Relaxed point defects in InN (P63mc)

Each is one defect in a periodic cell, named by the atoms that it adds and removes. Nearby atoms may have rearranged, and its site needn't be the most stable one. Unless it was free, the lattice is the bulk crystal's, which may come from another functional.

In in place of one N atom (In37N35, charge +4), loosely relaxed in r2SCAN:
72
Lattice="10.6211 0 0 5.3105 9.1981 0 0 0 11.4988" pbc="T T T"
In 5.302 3.057 0.013
In 1.214 0.711 1.534
N 3.404 0.022 2.144
N 1.723 2.933 2.137
N 10.612 6.128 2.141
N 7.072 0.017 2.152
N 5.287 3.053 2.171
N 8.801 3.071 2.156
N 3.548 6.117 2.157
N 7.061 6.084 2.157
In 7.043 2.058 2.897
In 5.302 5.075 2.896
In 8.845 5.106 2.856
In 12.374 5.108 2.856
In 14.04 8.108 2.918
In 10.619 8.164 2.858
In 3.6 2.08 2.991
In 10.458 2.415 3.225
In 7.321 7.857 3.208
N 7.072 2.053 5.042
N 5.311 5.101 5.042
N 8.854 5.114 5.008
N 12.373 5.085 4.998
N 10.589 8.179 4.997
N 14.186 8.193 5.042
N 3.529 2.044 5.112
N 7.082 8.155 5.246
N 10.601 2.062 5.26
In 7.051 0.006 5.702
In 3.526 6.108 5.695
In 10.617 6.135 5.726
In 3.582 0.016 5.833
In 1.802 3.104 5.84
In 5.316 3.073 5.785
In 8.765 3.121 5.827
In 7.082 6.039 5.819
In 15.911 9.188 5.876
N 14.111 6.1 7.845
N 5.308 3.064 7.939
N 7.112 6.072 7.944
N 10.62 6.131 7.883
N 12.339 9.169 7.852
N 8.815 3.119 7.951
N 12.38 3.08 7.995
N 8.854 9.183 7.987
N 15.897 9.174 8.13
In 8.705 1.088 8.51
In 5.296 6.988 8.504
In 1.815 1.048 8.582
In 5.318 1.03 8.625
In 3.553 4.093 8.625
In 10.592 4.115 8.617
In 8.858 7.12 8.615
In 12.38 7.147 8.599
In 7.049 4.07 8.711
N 8.743 1.068 10.698
N 5.302 7.021 10.692
In 15.762 9.088 10.652
N 5.321 1.03 10.788
N 3.558 4.089 10.787
N 10.583 4.1 10.777
N 8.843 7.114 10.776
N 12.393 7.149 10.767
N 1.737 1.004 10.902
N 7.071 4.075 10.858
In 12.38 3.189 11.385
In 8.95 9.126 11.392
In 8.851 3.059 11.489
In 7.081 6.125 11.489
In 10.624 6.134 11.47
In 14.142 6.124 11.481
In 12.377 9.179 11.477

In in place of one N atom (In37N35, charge -2), loosely relaxed in r2SCAN:
72
Lattice="10.6211 0 0 5.3105 9.1981 0 0 0 11.4988" pbc="T T T"
In 3.495 0.002 0.036
In 1.77 3.034 0.027
In 8.862 3.04 0.04
In 10.619 6.126 0.002
In 3.558 6.152 0.044
In 7.056 6.173 0.049
In 7.102 0.007 0.051
In 5.319 3.069 0.059
In 15.847 9.194 1.786
N 3.57 0.003 2.204
N 1.877 3.134 2.185
N 5.357 3.062 2.223
N 8.857 3.084 2.212
N 3.501 5.991 2.201
N 7.078 6.137 2.218
N 10.603 6.122 2.165
N 12.319 9.19 2.227
In 3.58 2.045 2.907
In 7.114 2.029 2.915
In 5.318 5.103 2.919
In 8.831 5.118 2.87
In 12.351 5.108 2.897
In 10.588 8.149 2.881
In 10.724 2.263 3
In 13.961 7.975 3.011
In 7.201 8.134 3.103
N 8.875 5.13 5.03
N 10.619 8.145 5.037
N 3.567 2.047 5.083
N 7.093 2.042 5.083
N 5.32 5.098 5.094
N 12.372 5.118 5.055
N 10.638 2.078 5.155
N 14.131 8.143 5.17
N 7.135 8.154 5.25
In 8.849 3.109 5.742
In 12.352 9.19 5.749
In 3.606 0.011 5.8
In 1.812 3.094 5.776
In 5.334 3.061 5.809
In 3.53 6.086 5.788
In 7.11 6.084 5.796
In 10.623 6.132 5.801
In 5.311 9.195 5.767
N 8.848 3.149 7.885
N 12.416 3.119 7.917
N 7.126 6.09 7.941
N 14.13 6.09 7.933
N 8.916 9.183 7.941
N 12.321 9.166 7.891
N 10.608 0.009 8.038
N 5.328 3.059 7.978
N 10.627 6.133 7.964
In 8.726 1.1 8.439
In 1.867 1.074 8.511
In 5.319 7.052 8.524
In 5.324 1.025 8.722
In 3.562 4.079 8.707
In 7.091 4.084 8.721
In 10.633 4.085 8.654
In 8.857 7.155 8.668
In 12.401 7.156 8.664
N 1.851 1.067 10.644
N 8.648 1.138 10.555
In 10.529 0.064 10.725
N 5.306 7.072 10.662
N 3.547 4.093 10.849
N 10.627 4.076 10.812
N 8.845 7.158 10.824
N 12.397 7.16 10.823
N 5.296 1.015 10.87
N 7.089 4.113 10.87

In in place of one N atom (In37N35, charge -4), loosely relaxed in r2SCAN:
72
Lattice="10.6211 0 0 5.3105 9.1981 0 0 0 11.4988" pbc="T T T"
In 3.504 0.013 0.04
In 10.622 6.128 0.006
In 3.574 6.161 0.05
In 7.054 6.159 0.041
In 7.134 0.008 0.056
In 1.758 3.012 0.051
In 8.877 3.007 0.055
In 5.319 3.065 0.067
In 10.584 0.007 1.833
N 3.62 0.025 2.197
N 6.976 0.014 2.217
N 1.824 3.128 2.21
N 5.318 3.076 2.23
N 8.803 3.129 2.214
N 3.506 6.055 2.21
N 7.103 6.073 2.199
N 10.614 6.131 2.166
In 3.542 2.048 2.909
In 7.087 2.042 2.915
In 5.31 5.127 2.913
In 8.852 5.123 2.885
In 12.369 5.118 2.887
In 10.602 8.154 2.892
In 10.626 2.238 3.04
In 7.24 8.103 3.008
In 13.966 8.077 3.03
N 8.873 5.13 5.047
N 12.361 5.127 5.047
N 10.613 8.148 5.049
N 3.55 2.053 5.085
N 7.069 2.052 5.091
N 5.31 5.102 5.088
N 10.619 2.114 5.212
N 14.099 8.146 5.202
N 7.129 8.153 5.186
In 10.617 0.002 5.713
In 3.581 0.006 5.774
In 7.028 0.005 5.775
In 1.799 3.11 5.775
In 5.311 3.071 5.813
In 8.823 3.114 5.776
In 3.517 6.093 5.773
In 7.102 6.102 5.769
In 10.62 6.136 5.809
N 8.842 3.132 7.917
N 12.41 3.132 7.917
N 7.139 6.076 7.915
N 14.113 6.077 7.918
N 8.924 9.18 7.919
N 12.331 9.177 7.917
N 5.314 3.066 7.984
N 10.627 6.131 7.974
N 5.315 9.194 7.977
In 1.859 1.07 8.471
In 8.775 1.07 8.474
In 5.317 7.052 8.455
In 5.321 1.027 8.723
In 3.549 4.082 8.726
In 7.085 4.081 8.723
In 10.627 4.081 8.669
In 8.851 7.159 8.663
In 12.405 7.159 8.668
N 1.901 1.091 10.587
N 8.735 1.086 10.589
N 5.316 6.98 10.568
N 10.628 4.076 10.826
N 8.848 7.16 10.821
N 12.403 7.157 10.828
In 5.321 9.167 10.81
N 5.324 1.014 10.867
N 3.536 4.087 10.87
N 7.106 4.084 10.866

In in place of one N atom (In37N35, charge -1, atomic moments summing to 0.7 μB), loosely relaxed in r2SCAN:
72
Lattice="10.6211 0 0 5.3105 9.1981 0 0 0 11.4988" pbc="T T T"
In 3.496 -0.001 0.035
In 7.1 0.007 0.028
In 1.765 3.049 0.014
In 8.845 3.055 0.016
In 7.054 6.169 0.044
In 14.173 6.158 0.031
In 5.308 3.069 0.057
In 5.307 9.164 1.78
N 1.823 3.098 2.19
N 5.319 3.052 2.222
N 8.816 3.101 2.185
N 3.527 6.055 2.203
N 7.093 6.078 2.207
N 10.625 6.121 2.162
N 8.877 9.184 2.214
N 12.36 9.192 2.211
In 3.554 2.029 2.915
In 7.089 2.039 2.91
In 5.321 5.089 2.926
In 8.858 5.117 2.876
In 12.376 5.107 2.886
In 10.615 8.15 2.875
In 10.628 2.286 2.993
In 7.237 8.041 3.107
In 13.966 8.014 3.079
N 8.882 5.127 5.034
N 12.383 5.12 5.04
N 10.631 8.149 5.027
N 3.557 2.043 5.082
N 7.087 2.044 5.077
N 10.632 2.064 5.132
N 5.321 5.096 5.096
N 7.139 8.144 5.245
N 14.138 8.146 5.21
In 8.842 3.104 5.748
In 3.611 0.005 5.792
In 7.037 0.002 5.768
In 1.802 3.095 5.762
In 5.323 3.058 5.811
In 3.535 6.077 5.806
In 7.112 6.073 5.811
In 10.632 6.132 5.793
In 5.326 9.192 5.784
N 8.841 3.145 7.888
N 12.409 3.128 7.902
N 14.132 6.095 7.948
N 8.92 9.177 7.931
N 12.322 9.171 7.905
N 5.316 3.055 7.978
N 7.119 6.094 7.953
N 10.626 6.136 7.956
N 10.618 0.016 8.051
In 1.884 1.086 8.493
In 8.728 1.099 8.45
In 5.317 7.059 8.544
In 10.627 4.089 8.645
In 5.317 1.025 8.725
In 3.553 4.08 8.707
In 7.079 4.082 8.713
In 8.857 7.154 8.668
In 12.396 7.156 8.663
N 1.881 1.093 10.626
N 8.669 1.129 10.573
In 10.568 0.102 10.711
N 5.302 7.107 10.694
N 10.619 4.08 10.805
N 8.841 7.158 10.825
N 12.392 7.16 10.823
N 5.295 1.014 10.875
N 3.542 4.103 10.854
N 7.069 4.114 10.859
In 10.615 6.126 11.497
